Relaxed structures from a DFT study of SiH3SiH adsorbed on Si-terminated hexagonal MoSi2(10-11)

They can include metastable forms and reference structures, such as a clean host or a free molecule. Learned potentials proposed many of the starting structures, and made any amorphous part.

A slab (H4Mo18Si44), relaxed in rev-vdW-DF2 with the first 27 atoms held:
66
Lattice="10.3614 0 0 -1.1248 10.3002 0 0 0 22.5" pbc="T T F"
Si 4.466 0.665 6
Si 9.451 2.389 6.018
Si 7.545 4.098 6
Si 2.169 5.822 6.018
Si 0.262 7.532 6
Si 5.248 9.255 6.018
Si 1.502 1.751 6.596
Si 4.58 5.184 6.596
Si 7.659 8.617 6.596
Si 7.383 1.099 7.139
Mo 5.476 2.832 7.148
Si 0.1 4.532 7.139
Mo 8.555 6.265 7.148
Si 3.179 7.965 7.139
Mo 1.273 9.699 7.148
Mo 9.818 0.487 7.717
Mo 2.536 3.92 7.717
Mo 5.614 7.354 7.717
Si 3.408 1.566 8.296
Mo 8.417 3.292 8.287
Si 6.487 4.999 8.296
Mo 1.134 6.726 8.287
Si -0.796 8.433 8.296
Mo 4.213 10.159 8.287
Si 0.491 2.657 8.839
Si 3.57 6.09 8.839
Si 6.649 9.524 8.839
Si 1.391 0.369 9.37
Si 6.375 2.083 9.407
Si 4.472 3.796 9.369
Si 9.422 5.524 9.415
Si 7.54 7.223 9.38
Si 2.162 8.972 9.408
Si 8.806 1.453 10.022
Si 1.431 4.918 10.034
Si 4.575 8.313 10.05
Si 4.28 0.825 10.539
Mo 2.337 2.582 10.512
Mo 8.507 9.407 10.493
Si 7.319 4.244 10.634
Mo 5.43 5.937 10.568
Si 0.076 7.698 10.567
Mo 6.71 0.136 11.117
Mo 2.514 7.092 11.114
Mo 9.793 3.635 11.274
Mo 5.238 2.954 11.631
Mo 1.061 9.925 11.603
Si 3.275 4.729 11.7
Mo 8.45 6.496 11.667
Si 0.263 1.224 11.84
Si 6.476 8.09 11.8
Si 7.644 2.193 12.168
Si 3.446 9.356 12.221
Si 0.562 5.933 12.261
Si 3.206 1.653 12.8
Si 4.476 7.134 12.818
Si -0.932 8.676 12.825
Si 1.591 3.486 12.908
Si 7.6 10.276 12.876
H 9.733 3.511 13.063
Si 5.116 4.958 13.165
H 7.875 6.424 13.383
Si 8.591 4.777 13.462
Si 6.667 3.449 13.929
H 9.388 4.945 14.725
H 6.424 2.798 15.25

A slab (H4Mo18Si44), relaxed in rev-vdW-DF2 with the first 27 atoms held:
66
Lattice="10.3614 0 0 -1.1248 10.3002 0 0 0 22.5" pbc="T T F"
Si 4.466 0.665 6
Si 9.451 2.389 6.018
Si 7.545 4.098 6
Si 2.169 5.822 6.018
Si 0.262 7.532 6
Si 5.248 9.255 6.018
Si 1.502 1.751 6.596
Si 4.58 5.184 6.596
Si 7.659 8.617 6.596
Si 7.383 1.099 7.139
Mo 5.476 2.832 7.148
Si 0.1 4.532 7.139
Mo 8.555 6.265 7.148
Si 3.179 7.965 7.139
Mo 1.273 9.699 7.148
Mo 9.818 0.487 7.717
Mo 2.536 3.92 7.717
Mo 5.614 7.354 7.717
Si 3.408 1.566 8.296
Mo 8.417 3.292 8.287
Si 6.487 4.999 8.296
Mo 1.134 6.726 8.287
Si -0.796 8.433 8.296
Mo 4.213 10.159 8.287
Si 0.491 2.657 8.839
Si 3.57 6.09 8.839
Si 6.649 9.524 8.839
Si 1.392 0.371 9.378
Si 6.36 2.083 9.406
Si 4.453 3.801 9.363
Si 9.457 5.521 9.433
Si 7.545 7.222 9.388
Si 2.161 8.976 9.408
Si 8.793 1.444 10.017
Si 4.573 8.328 10.049
Si 1.499 4.922 10.1
Mo 2.328 2.564 10.509
Mo 5.456 5.968 10.519
Mo 8.506 9.392 10.514
Si 4.279 0.842 10.551
Si 7.317 4.205 10.571
Si 0.078 7.69 10.606
Mo 6.714 0.168 11.127
Mo 2.527 7.096 11.122
Mo 9.786 3.624 11.239
Mo 5.237 2.998 11.626
Mo 1.078 9.917 11.617
Mo 8.399 6.452 11.726
Si 0.272 1.23 11.805
Si 3.456 4.775 11.831
Si 6.443 8.136 11.796
Si 7.664 2.264 12.199
Si 3.486 9.343 12.214
Si 0.581 5.892 12.279
Si 3.219 1.675 12.815
Si 4.451 7.046 12.832
Si 8.721 0.038 12.862
Si 1.706 3.544 12.906
Si 6.252 5.55 12.942
Si -0.937 8.834 12.89
H -0.314 3.426 13.014
H 8.799 7.314 13.315
Si 8.591 4.522 13.374
Si 6.394 3.413 13.847
H 9.246 4.682 14.717
H 6.251 3.032 15.283

A slab (H4Mo18Si44), relaxed in rev-vdW-DF2 with the first 27 atoms held:
66
Lattice="10.3614 0 0 -1.1248 10.3002 0 0 0 22.5" pbc="T T F"
Si 4.466 0.665 6
Si 9.451 2.389 6.018
Si 7.545 4.098 6
Si 2.169 5.822 6.018
Si 0.262 7.532 6
Si 5.248 9.255 6.018
Si 1.502 1.751 6.596
Si 4.58 5.184 6.596
Si 7.659 8.617 6.596
Si 7.383 1.099 7.139
Mo 5.476 2.832 7.148
Si 0.1 4.532 7.139
Mo 8.555 6.265 7.148
Si 3.179 7.965 7.139
Mo 1.273 9.699 7.148
Mo 9.818 0.487 7.717
Mo 2.536 3.92 7.717
Mo 5.614 7.354 7.717
Si 3.408 1.566 8.296
Mo 8.417 3.292 8.287
Si 6.487 4.999 8.296
Mo 1.134 6.726 8.287
Si -0.796 8.433 8.296
Mo 4.213 10.159 8.287
Si 0.491 2.657 8.839
Si 3.57 6.09 8.839
Si 6.649 9.524 8.839
Si 1.39 0.365 9.365
Si 6.379 2.104 9.419
Si 4.476 3.799 9.374
Si 9.434 5.527 9.399
Si 7.536 7.221 9.392
Si 2.152 8.967 9.415
Si 8.79 1.448 10.029
Si 1.453 4.906 10.001
Si 4.543 8.325 10.047
Si 4.289 0.824 10.548
Mo 2.363 2.565 10.492
Mo 8.496 9.395 10.495
Mo 5.439 5.952 10.575
Si 0.071 7.688 10.593
Si 7.351 4.267 10.685
Mo 6.711 0.169 11.149
Mo 9.808 3.618 11.098
Mo 2.498 7.071 11.131
Mo 5.233 2.977 11.624
Mo 1.063 9.931 11.598
Mo 8.439 6.495 11.707
Si 3.217 4.687 11.757
Si 6.435 8.115 11.759
Si 0.287 1.265 11.851
Si 7.713 2.297 12.209
Si 0.463 5.78 12.205
Si 3.437 9.353 12.238
Si 3.17 1.704 12.818
Si 4.455 7.109 12.812
Si -0.888 8.683 12.831
Si 1.407 3.418 12.866
Si 7.656 10.293 12.865
H 7.452 7.31 12.964
Si 5.114 4.939 13.155
Si 6.736 3.493 13.984
Si 8.238 5.367 14.031
H 9.46 4.736 14.652
H 7.685 6.222 15.143
H 6.28 2.754 15.203

A slab (H4Mo18Si44), relaxed in rev-vdW-DF2 with the first 27 atoms held:
66
Lattice="10.3614 0 0 -1.1248 10.3002 0 0 0 22.5" pbc="T T F"
Si 4.466 0.665 6
Si 9.451 2.389 6.018
Si 7.545 4.098 6
Si 2.169 5.822 6.018
Si 0.262 7.532 6
Si 5.248 9.255 6.018
Si 1.502 1.751 6.596
Si 4.58 5.184 6.596
Si 7.659 8.617 6.596
Si 7.383 1.099 7.139
Mo 5.476 2.832 7.148
Si 0.1 4.532 7.139
Mo 8.555 6.265 7.148
Si 3.179 7.965 7.139
Mo 1.273 9.699 7.148
Mo 9.818 0.487 7.717
Mo 2.536 3.92 7.717
Mo 5.614 7.354 7.717
Si 3.408 1.566 8.296
Mo 8.417 3.292 8.287
Si 6.487 4.999 8.296
Mo 1.134 6.726 8.287
Si -0.796 8.433 8.296
Mo 4.213 10.159 8.287
Si 0.491 2.657 8.839
Si 3.57 6.09 8.839
Si 6.649 9.524 8.839
Si 1.388 0.372 9.374
Si 6.368 2.104 9.419
Si 4.473 3.804 9.374
Si 9.447 5.527 9.424
Si 7.543 7.255 9.36
Si 2.156 8.968 9.428
Si 8.768 1.476 10.077
Si 1.488 4.911 10.064
Si 4.561 8.343 10.085
Mo 2.341 2.559 10.482
Mo 5.449 5.988 10.508
Mo 8.5 9.425 10.472
Si 4.261 0.825 10.574
Si 7.343 4.28 10.619
Si 0.062 7.703 10.601
Mo 9.776 3.622 11.146
Mo 6.693 0.196 11.173
Mo 2.496 7.054 11.157
Mo 5.239 3.023 11.605
Mo 8.354 6.515 11.645
Mo 1.048 9.925 11.612
Si 6.466 8.16 11.849
Si 0.305 1.285 11.854
Si 3.354 4.698 11.854
Si 7.658 2.384 12.206
Si 0.408 5.796 12.21
Si 3.439 9.293 12.242
Si 8.764 0.036 12.825
Si 3.201 1.737 12.826
Si 4.492 6.951 12.797
Si 9.366 8.66 12.835
Si 1.452 3.458 12.85
Si 5.894 5.017 12.964
Si 7.795 5.94 14.065
H 8.438 2.885 14.911
H 7.306 6.992 15.023
Si 8.73 4.261 15.428
H -0.142 4.412 15.486
H 8.183 4.373 16.815

A slab (H4Mo18Si44), relaxed in rev-vdW-DF2 with the first 27 atoms held:
66
Lattice="10.3614 0 0 -1.1248 10.3002 0 0 0 22.5" pbc="T T F"
Si 4.466 0.665 6
Si 9.451 2.389 6.018
Si 7.545 4.098 6
Si 2.169 5.822 6.018
Si 0.262 7.532 6
Si 5.248 9.255 6.018
Si 1.502 1.751 6.596
Si 4.58 5.184 6.596
Si 7.659 8.617 6.596
Si 7.383 1.099 7.139
Mo 5.476 2.832 7.148
Si 0.1 4.532 7.139
Mo 8.555 6.265 7.148
Si 3.179 7.965 7.139
Mo 1.273 9.699 7.148
Mo 9.818 0.487 7.717
Mo 2.536 3.92 7.717
Mo 5.614 7.354 7.717
Si 3.408 1.566 8.296
Mo 8.417 3.292 8.287
Si 6.487 4.999 8.296
Mo 1.134 6.726 8.287
Si -0.796 8.433 8.296
Mo 4.213 10.159 8.287
Si 0.491 2.657 8.839
Si 3.57 6.09 8.839
Si 6.649 9.524 8.839
Si 1.389 0.363 9.378
Si 6.369 2.108 9.427
Si 4.47 3.806 9.373
Si 9.435 5.539 9.433
Si 7.551 7.241 9.367
Si 2.148 8.971 9.429
Si 8.774 1.485 10.083
Si 1.47 4.917 10.105
Si 4.553 8.354 10.082
Mo 2.342 2.547 10.462
Mo 5.401 5.995 10.5
Mo 8.51 9.424 10.462
Si 4.284 0.836 10.587
Si 7.35 4.284 10.597
Si 0.077 7.662 10.632
Mo 6.722 0.203 11.168
Mo 9.793 3.616 11.185
Mo 2.521 7.055 11.162
Mo 5.266 3.047 11.614
Mo 8.319 6.503 11.608
Mo 1.069 9.908 11.624
Si 0.338 1.269 11.826
Si 3.38 4.668 11.784
Si 6.48 8.164 11.796
Si 7.672 2.417 12.236
Si 3.493 9.303 12.248
Si 0.299 5.789 12.372
Si 8.765 0.022 12.813
Si 3.228 1.721 12.815
Si 1.512 3.436 12.812
Si 6.294 5.19 12.848
Si 9.352 8.618 12.812
Si 4.507 6.954 12.886
Si 2.017 6.674 13.758
H 1.617 7.941 14.473
H 3.817 4.266 15.092
Si 2.753 5.232 15.481
H 1.578 4.493 16.04
H 3.284 6.151 16.539
